Relaxed point defects in ZnAu2Hf4 (Cmmm)

Each is one defect in a periodic cell, named by the atoms that it adds and removes. Nearby atoms may have rearranged, and its site needn't be the most stable one. Unless it was free, the lattice is the bulk crystal's, which may come from another functional.

One Zn vacancy (Au16Hf32Zn7), relaxed in r2SCAN:
55
Lattice="-10.7606 0 0 5.3803 9.1882 -5.405 0 18.3763 -21.6198" pbc="T T T"
Hf -5.381 24.512 -24.318
Hf 0 24.512 -24.318
Hf 2.69 22.936 -23.011
Hf -2.69 22.968 -23.012
Au -6.742 20.573 -21.62
Au 1.362 20.573 -21.62
Au -4.041 20.681 -21.62
Au -1.34 20.681 -21.62
Zn -5.394 22.953 -21.62
Zn 0.013 22.953 -21.62
Hf -5.34 18.376 -20.225
Hf -0.04 18.376 -20.225
Hf -8.07 16.812 -18.915
Hf -2.69 16.836 -18.912
Hf -2.69 19.917 -18.912
Hf 2.69 19.94 -18.915
Hf -5.383 18.376 -17.609
Hf 0.003 18.376 -17.609
Au -6.725 16.08 -16.215
Au -4.034 16.071 -16.215
Au -1.346 16.071 -16.215
Au 1.345 16.08 -16.215
Hf -2.69 13.747 -14.823
Hf -8.07 13.78 -14.823
Hf -5.381 12.241 -13.508
Hf 0 12.241 -13.508
Hf -5.38 15.324 -13.517
Hf 0 15.324 -13.517
Hf -2.69 13.785 -12.202
Hf 2.69 13.817 -12.202
Zn -8.07 9.188 -10.81
Zn -2.69 9.188 -10.81
Au -6.726 11.494 -10.81
Au -4.036 11.485 -10.81
Au -1.345 11.485 -10.81
Au 1.346 11.494 -10.81
Hf -5.378 9.188 -9.416
Hf -0.003 9.188 -9.416
Hf -8.07 7.648 -8.113
Hf -2.69 7.624 -8.11
Hf 2.69 10.728 -8.113
Hf -2.69 10.752 -8.11
Hf -5.42 9.188 -6.8
Hf 0.04 9.188 -6.8
Zn -5.367 4.611 -5.405
Zn -0.013 4.611 -5.405
Au -6.72 6.884 -5.405
Au 1.34 6.884 -5.405
Au -4.019 6.992 -5.405
Au -1.362 6.992 -5.405
Hf -8.07 4.596 -4.013
Hf -2.69 4.629 -4.013
Hf -5.38 3.053 -2.707
Hf 0 3.053 -2.707
Zn -2.69 0 0
